Relaxed structures from a DFT study of As on Ga's site at the As core of the 30° Shockley partial in GaAs (F-43m)

They can include metastable forms and reference structures, such as a clean host or a free molecule. Learned potentials proposed many of the starting structures, and made any amorphous part.

The defect in the dipole's cell (As289Ga287, charge +1), relaxed in r2SCAN:
576
Lattice="21.4436 -19.6645 0.9696 20.3312 19.6645 -0.8532 0 0 16.0337" pbc="T T T"
As 12.495 9.408 -0.361
Ga 28.723 10.241 -0.279
As 17.2 6.139 -0.186
Ga 19.52 6.948 -0.151
Ga 26.459 6.944 -0.2
As 19.493 9.403 -0.161
As 26.428 9.397 -0.203
Ga 14.829 10.215 -0.233
Ga 21.81 10.217 -0.152
As 14.854 12.677 -0.202
Ga 24.22 3.674 -0.096
As 24.153 6.127 -0.149
As 21.815 12.675 -0.112
Ga 17.185 13.488 -0.128
Ga 24.127 13.494 -0.136
As 17.249 15.944 -0.037
As 24.159 15.956 -0.05
Ga 19.578 16.778 -0.007
Ga 12.993 -2.906 0.24
Ga 26.862 -2.86 0.237
As 29.294 -6.943 0.403
As 10.764 -3.887 0.419
As 31.64 -3.59 0.398
Ga 10.736 -6.292 0.452
Ga 31.622 -6.072 0.497
As 8.395 -6.987 0.608
Ga 6.141 -2.898 0.774
Ga 33.994 -2.812 0.866
As 6.261 -0.393 0.979
As 41.211 -0.422 1.119
Ga 3.97 0.45 1.062
Ga 38.922 0.414 1.174
As 4.206 2.895 1.226
As 34.157 -0.369 1.293
Ga 6.563 3.657 1.257
As 9.587 -0.567 1.436
As 6.643 6.119 1.384
Ga 34.484 3.749 1.51
As 34.525 6.19 1.541
Ga 8.986 6.915 1.553
Ga 11.326 10.246 1.618
As 11.433 2.783 1.675
As 32.187 2.994 1.681
As 13.688 6.127 1.715
Ga 29.908 7.003 1.677
As 29.892 9.443 1.698
Ga 13.74 3.67 1.789
As 27.622 6.139 1.795
Ga 16.016 6.945 1.803
As 15.999 9.402 1.785
As 22.967 9.4 1.848
Ga 18.324 10.214 1.84
Ga 25.277 10.218 1.811
As 25.275 12.674 1.849
As 18.436 2.861 1.904
As 25.383 2.857 1.912
Ga 20.748 3.675 1.918
Ga 27.68 3.682 1.854
As 20.683 6.129 1.862
Ga 22.995 6.944 1.855
As 18.337 12.671 1.88
Ga 20.657 13.489 1.901
As 23.221 -0.419 2.044
As 30.041 -0.411 1.957
Ga 11.759 0.344 1.978
Ga 25.521 0.403 2.009
As 20.703 15.946 1.992
Ga 23.017 16.779 1.981
As 16.279 -0.411 2.089
Ga 18.577 0.411 2.057
As 18.722 -16.787 2.217
Ga 21.032 -15.953 2.185
As 21.045 -3.683 2.181
Ga 16.407 -2.864 2.196
Ga 23.358 -2.871 2.188
As 21.102 -13.499 2.258
Ga 16.496 -12.667 2.315
Ga 23.421 -12.678 2.267
As 16.503 -10.217 2.332
As 23.449 -10.224 2.291
Ga 18.811 -9.402 2.289
Ga 25.776 -9.419 2.336
As 18.791 -6.95 2.265
As 25.769 -6.961 2.306
Ga 14.156 -6.147 2.335
Ga 21.103 -6.136 2.253
As 14.112 -3.694 2.274
As 28.052 -3.683 2.284
Ga 9.584 -2.893 2.316
Ga 30.371 -2.825 2.324
Ga 28.094 -6.14 2.379
Ga 32.164 0.654 2.386
As 30.449 -10.27 2.485
Ga 11.876 -9.431 2.463
As 11.862 -6.987 2.481
As 32.79 -6.94 2.537
Ga 7.247 -6.162 2.634
As 7.294 -3.708 2.721
Ga 35.131 -6.154 2.76
As 35.185 -3.695 2.85
Ga 37.539 -2.892 2.944
As 2.805 -0.419 3.019
As 7.615 0.262 3.042
Ga 0.524 0.426 3.051
As 37.781 -0.438 3.161
Ga 35.498 0.364 3.259
As 7.737 2.797 3.289
As 35.61 2.854 3.467
Ga 10.171 3.536 3.609
As 10.146 6.035 3.591
Ga 33.378 6.993 3.563
As 12.486 9.39 3.649
Ga 31.082 3.849 3.694
As 31.049 6.264 3.684
Ga 12.482 6.911 3.694
Ga 28.738 10.234 3.723
As 14.926 2.854 3.834
As 28.841 2.861 3.846
As 17.189 6.126 3.823
Ga 26.466 6.954 3.804
As 19.488 9.395 3.846
As 26.434 9.407 3.803
Ga 14.819 10.211 3.777
As 14.84 12.677 3.809
As 21.919 2.856 3.931
Ga 17.253 3.671 3.888
Ga 24.222 3.674 3.91
As 24.161 6.129 3.856
Ga 19.511 6.939 3.858
Ga 21.805 10.212 3.855
As 21.812 12.669 3.894
Ga 17.172 13.485 3.886
Ga 24.124 13.49 3.869
Ga 22.063 0.404 4.037
Ga 28.913 0.379 3.982
As 17.225 15.943 3.984
As 24.163 15.95 3.954
Ga 19.55 16.777 4.009
As 12.713 -0.435 4.137
As 19.769 -0.416 4.051
As 26.629 -0.424 4.056
Ga 15.041 0.408 4.056
As 22.168 -16.778 4.187
Ga 17.57 -15.962 4.237
Ga 24.492 -15.936 4.203
As 17.578 -3.687 4.198
As 24.533 -3.694 4.215
Ga 19.88 -2.868 4.174
As 17.637 -13.504 4.303
As 24.576 -13.488 4.277
Ga 19.946 -12.681 4.269
Ga 26.915 -12.695 4.339
As 19.966 -10.225 4.291
Ga 15.35 -9.408 4.345
Ga 22.282 -9.409 4.291
As 15.329 -6.96 4.324
As 22.268 -6.955 4.266
Ga 17.632 -6.139 4.269
Ga 24.589 -6.148 4.294
Ga 12.938 -2.879 4.271
Ga 26.851 -2.869 4.253
As 13.05 -10.236 4.433
As 26.951 -10.233 4.354
As 29.298 -6.941 4.409
As 10.623 -3.623 4.437
As 31.656 -3.588 4.402
Ga 29.285 -9.415 4.46
Ga 10.668 -6.108 4.463
Ga 31.627 -6.072 4.503
As 8.389 -6.981 4.612
Ga 6.134 -2.866 4.76
Ga 34.034 -2.849 4.86
Ga 32.248 0.649 4.869
As 6.154 -0.395 5.015
Ga 3.892 0.45 5.057
As 41.137 -0.421 5.154
Ga 38.85 0.414 5.219
As 4.191 2.89 5.238
As 34.371 -0.435 5.288
Ga 6.554 3.655 5.311
As 6.635 6.121 5.376
Ga 34.506 3.752 5.487
As 34.534 6.191 5.545
As 32.224 2.975 5.645
Ga 8.981 6.912 5.557
Ga 11.323 10.246 5.625
As 11.38 2.779 5.713
As 13.672 6.108 5.731
Ga 29.903 7.01 5.714
As 29.89 9.447 5.717
Ga 13.723 3.646 5.805
Ga 27.672 3.686 5.832
As 27.618 6.142 5.802
Ga 16.005 6.932 5.81
As 15.993 9.391 5.791
Ga 18.32 10.204 5.847
Ga 25.269 10.202 5.819
As 18.439 2.858 5.909
As 25.377 2.856 5.92
Ga 20.75 3.671 5.924
As 20.682 6.125 5.868
Ga 22.994 6.937 5.86
As 22.96 9.39 5.854
As 18.335 12.662 5.885
As 25.256 12.653 5.859
Ga 20.653 13.483 5.906
As 16.298 -0.42 6.029
As 30.24 -0.355 5.952
Ga 18.591 0.407 6.025
Ga 25.487 0.402 6.046
As 20.698 15.94 5.993
Ga 23.008 16.777 5.978
As 23.198 -0.423 6.068
As 18.704 -16.787 6.231
Ga 21.017 -15.95 6.201
As 21.043 -3.686 6.193
Ga 16.412 -2.872 6.189
Ga 23.355 -2.874 6.199
Ga 11.609 0.372 6.225
As 21.096 -13.496 6.269
Ga 16.502 -12.665 6.32
Ga 23.415 -12.671 6.282
As 16.505 -10.217 6.342
As 23.449 -10.218 6.301
Ga 18.813 -9.404 6.3
Ga 25.778 -9.412 6.346
As 18.791 -6.952 6.277
As 25.777 -6.952 6.313
Ga 14.162 -6.161 6.329
Ga 21.102 -6.139 6.263
As 14.12 -3.709 6.254
As 28.076 -3.664 6.288
Ga 30.4 -2.788 6.322
Ga 11.876 -9.434 6.432
As 11.862 -6.991 6.412
Ga 28.105 -6.126 6.384
As 30.446 -10.273 6.489
As 32.785 -6.941 6.548
Ga 7.226 -6.2 6.637
Ga 9.521 -2.996 6.582
As 7.22 -3.759 6.726
Ga 35.124 -6.154 6.78
As 35.168 -3.693 6.886
Ga 37.515 -2.88 6.967
As 2.765 -0.422 7.022
Ga 7.302 0.44 7.029
Ga 0.503 0.428 7.055
As 9.488 -0.607 7.238
As 37.693 -0.419 7.22
Ga 35.398 0.441 7.349
As 7.744 2.852 7.322
As 35.591 2.9 7.488
Ga 10.145 3.601 7.633
As 10.15 6.078 7.605
Ga 33.372 6.992 7.565
Ga 31.084 3.73 7.681
As 31.069 6.183 7.683
Ga 12.486 6.93 7.706
As 12.491 9.403 7.656
Ga 28.723 10.23 7.733
As 14.948 2.85 7.84
As 28.813 2.885 7.844
As 17.194 6.132 7.83
Ga 26.458 6.94 7.815
As 26.426 9.392 7.812
Ga 14.825 10.211 7.784
As 14.85 12.673 7.815
Ga 29 0.44 7.916
As 21.916 2.852 7.941
Ga 17.262 3.68 7.891
Ga 24.22 3.672 7.919
As 24.152 6.124 7.866
Ga 19.515 6.941 7.865
As 19.487 9.395 7.855
Ga 21.803 10.207 7.863
As 21.802 12.663 7.903
Ga 17.18 13.484 7.891
Ga 24.112 13.479 7.877
As 26.702 -0.411 8.032
Ga 15.21 0.41 8.039
As 17.239 15.941 7.983
As 24.131 15.934 7.96
Ga 19.565 16.776 8.017
As 12.962 -0.464 8.107
As 19.732 -0.416 8.061
Ga 22.032 0.399 8.053
As 22.163 -16.778 8.196
Ga 24.488 -15.938 8.217
As 17.567 -3.687 8.205
As 24.544 -3.687 8.221
Ga 19.871 -2.868 8.181
Ga 17.568 -15.956 8.255
As 17.635 -13.5 8.315
As 24.574 -13.488 8.287
Ga 19.945 -12.679 8.283
Ga 26.915 -12.7 8.347
As 19.969 -10.224 8.301
Ga 22.284 -9.406 8.302
As 15.318 -6.963 8.332
As 22.273 -6.952 8.275
Ga 17.624 -6.141 8.277
Ga 24.595 -6.142 8.301
Ga 12.988 -2.924 8.273
Ga 26.863 -2.861 8.253
As 13.031 -10.224 8.434
As 26.95 -10.236 8.361
Ga 15.34 -9.414 8.353
As 29.294 -6.943 8.418
As 10.754 -3.894 8.449
As 31.64 -3.59 8.415
Ga 29.283 -9.417 8.467
Ga 10.731 -6.304 8.466
Ga 31.621 -6.072 8.514
As 8.391 -7 8.614
Ga 6.096 -2.903 8.758
Ga 33.994 -2.811 8.885
As 6.117 -0.433 8.955
Ga 3.882 0.45 9.04
As 41.172 -0.425 9.17
Ga 38.895 0.415 9.211
As 4.207 2.892 9.243
As 34.16 -0.369 9.314
Ga 6.572 3.691 9.314
As 6.633 6.146 9.401
Ga 34.484 3.748 9.528
As 34.524 6.189 9.556
Ga 8.981 6.93 9.575
Ga 11.327 10.252 9.635
As 11.429 2.808 9.691
As 32.186 2.994 9.699
As 13.69 6.13 9.734
Ga 29.907 7 9.693
As 29.891 9.439 9.713
As 9.576 -0.622 9.774
Ga 13.747 3.673 9.805
As 27.621 6.136 9.811
Ga 16.018 6.945 9.82
As 16 9.402 9.802
Ga 25.271 10.205 9.826
As 18.438 2.858 9.918
As 25.383 2.856 9.928
Ga 20.749 3.673 9.933
Ga 27.68 3.68 9.871
As 20.681 6.126 9.877
Ga 22.993 6.938 9.871
As 22.961 9.392 9.863
Ga 18.325 10.213 9.857
As 18.338 12.671 9.897
As 25.264 12.656 9.861
Ga 20.657 13.488 9.918
As 30.041 -0.411 9.974
Ga 11.77 0.39 10.042
Ga 25.523 0.402 10.024
As 20.705 15.945 10.008
Ga 23.02 16.778 9.994
As 16.298 -0.419 10.088
As 23.224 -0.421 10.057
Ga 18.59 0.409 10.063
As 18.712 -16.786 10.24
Ga 21.022 -15.949 10.212
As 21.047 -3.685 10.196
Ga 16.418 -2.872 10.208
Ga 23.36 -2.873 10.203
As 21.098 -13.496 10.281
Ga 16.496 -12.669 10.333
Ga 23.418 -12.675 10.295
As 16.503 -10.22 10.348
As 23.447 -10.221 10.313
Ga 18.812 -9.405 10.306
As 18.792 -6.952 10.281
As 25.769 -6.96 10.323
Ga 14.165 -6.166 10.347
Ga 21.104 -6.138 10.269
As 14.129 -3.713 10.286
As 28.051 -3.683 10.301
Ga 30.37 -2.824 10.34
Ga 25.775 -9.417 10.355
Ga 28.094 -6.139 10.395
Ga 9.559 -3.018 10.386
Ga 32.165 0.654 10.406
As 30.448 -10.26 10.501
Ga 11.881 -9.453 10.47
As 11.873 -7.016 10.48
As 32.791 -6.936 10.554
Ga 7.237 -6.199 10.64
As 7.253 -3.755 10.702
Ga 35.132 -6.152 10.778
Ga 7.494 0.407 10.819
As 35.186 -3.693 10.87
Ga 37.539 -2.891 10.968
As 2.814 -0.422 11.043
Ga 0.533 0.425 11.086
As 37.775 -0.438 11.2
Ga 35.494 0.366 11.289
As 7.801 2.826 11.296
As 35.607 2.856 11.488
Ga 10.182 3.59 11.625
As 10.166 6.074 11.607
Ga 33.378 6.989 11.58
Ga 31.08 3.85 11.712
As 31.048 6.265 11.702
Ga 12.496 6.933 11.713
As 12.495 9.407 11.665
Ga 28.736 10.228 11.741
As 14.938 2.856 11.849
As 17.194 6.13 11.839
Ga 26.465 6.951 11.821
As 26.432 9.403 11.82
Ga 14.828 10.222 11.794
As 14.847 12.685 11.827
As 21.92 2.856 11.948
As 28.839 2.861 11.863
Ga 17.261 3.675 11.903
Ga 24.222 3.673 11.926
As 24.16 6.128 11.873
Ga 19.515 6.942 11.874
As 19.491 9.398 11.863
Ga 21.808 10.213 11.872
As 21.817 12.671 11.909
Ga 17.179 13.49 11.905
Ga 24.131 13.489 11.884
Ga 28.911 0.379 11.998
As 17.237 15.947 12.004
As 24.181 15.949 11.962
Ga 19.566 16.778 12.029
As 12.795 -0.448 12.125
As 19.777 -0.415 12.062
As 26.626 -0.424 12.073
Ga 15.098 0.41 12.059
Ga 22.069 0.404 12.051
As 22.175 -16.778 12.206
Ga 24.505 -15.946 12.222
As 17.585 -3.69 12.213
As 24.533 -3.694 12.234
Ga 19.885 -2.868 12.189
Ga 17.566 -15.961 12.26
As 17.635 -13.503 12.324
As 24.58 -13.493 12.299
Ga 19.944 -12.679 12.292
As 19.964 -10.223 12.311
Ga 22.281 -9.407 12.312
As 15.332 -6.967 12.342
As 22.266 -6.953 12.286
Ga 17.635 -6.142 12.285
Ga 24.589 -6.148 12.312
Ga 12.96 -2.899 12.278
Ga 26.85 -2.869 12.27
Ga 26.915 -12.686 12.364
As 13.051 -10.242 12.449
As 26.951 -10.225 12.375
Ga 15.35 -9.414 12.362
As 29.298 -6.936 12.427
As 10.668 -3.715 12.441
As 31.656 -3.586 12.42
Ga 29.286 -9.41 12.48
Ga 10.69 -6.177 12.47
Ga 31.627 -6.069 12.52
As 8.388 -6.989 12.627
Ga 6.167 -2.897 12.757
Ga 34.032 -2.848 12.879
As 6.394 -0.435 12.891
Ga 32.243 0.651 12.89
Ga 4.082 0.424 12.996
As 41.167 -0.422 13.191
Ga 38.871 0.415 13.249
As 4.248 2.879 13.238
As 34.363 -0.434 13.312
Ga 6.606 3.668 13.298
As 6.651 6.131 13.394
Ga 34.503 3.755 13.508
As 34.532 6.194 13.567
Ga 8.992 6.926 13.576
Ga 11.328 10.254 13.642
As 11.409 2.798 13.713
As 32.221 2.977 13.663
As 13.687 6.123 13.745
Ga 29.901 7.012 13.733
As 29.889 9.449 13.738
Ga 13.739 3.662 13.819
Ga 27.671 3.686 13.85
As 27.617 6.142 13.821
Ga 16.016 6.943 13.827
As 16.002 9.402 13.808
Ga 25.271 10.204 13.837
As 18.444 2.861 13.926
As 25.376 2.857 13.938
Ga 20.753 3.675 13.941
As 20.684 6.128 13.885
Ga 22.996 6.94 13.877
As 22.962 9.393 13.872
Ga 18.328 10.213 13.864
As 18.347 12.671 13.902
As 25.261 12.656 13.877
Ga 20.668 13.493 13.923
As 16.328 -0.418 14.043
As 30.235 -0.354 13.97
Ga 18.612 0.411 14.04
As 20.729 15.951 14.009
Ga 23.049 16.787 13.99
As 23.195 -0.422 14.087
Ga 25.484 0.402 14.064
Ga 21.025 -15.953 14.218
As 21.042 -3.684 14.213
Ga 16.422 -2.87 14.203
Ga 23.354 -2.873 14.217
Ga 11.703 0.386 14.154
As 18.71 -16.785 14.25
As 21.099 -13.498 14.289
Ga 16.5 -12.663 14.34
Ga 23.419 -12.674 14.3
As 23.45 -10.219 14.32
Ga 18.811 -9.401 14.319
As 25.777 -6.952 14.333
As 18.789 -6.949 14.297
Ga 14.167 -6.164 14.345
Ga 21.1 -6.136 14.282
As 14.134 -3.713 14.269
As 28.074 -3.663 14.306
Ga 30.399 -2.788 14.34
As 16.503 -10.214 14.363
Ga 25.778 -9.411 14.367
As 11.871 -7.008 14.439
Ga 28.105 -6.125 14.403
As 30.452 -10.263 14.508
Ga 11.88 -9.445 14.454
Ga 9.556 -3.059 14.534
As 32.789 -6.934 14.565
Ga 7.231 -6.2 14.661
As 7.238 -3.756 14.746
Ga 35.128 -6.149 14.797
As 35.172 -3.69 14.903
Ga 37.521 -2.879 14.983
As 9.633 -0.666 14.989
As 2.927 -0.414 15.007
Ga 7.461 0.419 14.985
Ga 0.615 0.42 15.056
As 37.696 -0.419 15.236
As 7.789 2.844 15.319
Ga 35.4 0.443 15.366
As 35.593 2.901 15.505
As 10.164 6.076 15.617
Ga 33.37 6.997 15.589
Ga 10.179 3.596 15.65
Ga 31.082 3.732 15.699
As 31.068 6.185 15.701
Ga 12.493 6.935 15.72
Ga 28.997 0.44 15.934
As 14.954 2.858 15.858
As 28.812 2.886 15.862
Ga 17.265 3.687 15.909
Ga 15.241 0.418 16.048
As 21.916 2.854 15.96
As 13.005 -0.447 16.089
As 19.729 -0.412 16.088
As 26.699 -0.411 16.051
Ga 22.03 0.401 16.075
As 22.19 -16.781 16.204
Ga 24.515 -15.952 16.21
As 17.564 -3.681 16.228
As 24.542 -3.685 16.24
Ga 19.869 -2.864 16.202
Ga 17.57 -15.956 16.271
As 17.635 -13.499 16.333
As 24.587 -13.499 16.297
Ga 19.945 -12.678 16.298
As 19.968 -10.223 16.318
Ga 22.284 -9.405 16.318
As 22.273 -6.951 16.292
Ga 17.62 -6.135 16.297
Ga 24.594 -6.141 16.319
Ga 26.927 -12.707 16.363
As 26.954 -10.241 16.382
Ga 15.337 -9.408 16.374
As 15.314 -6.956 16.357
As 13.029 -10.218 16.463
Ga 29.286 -9.418 16.486
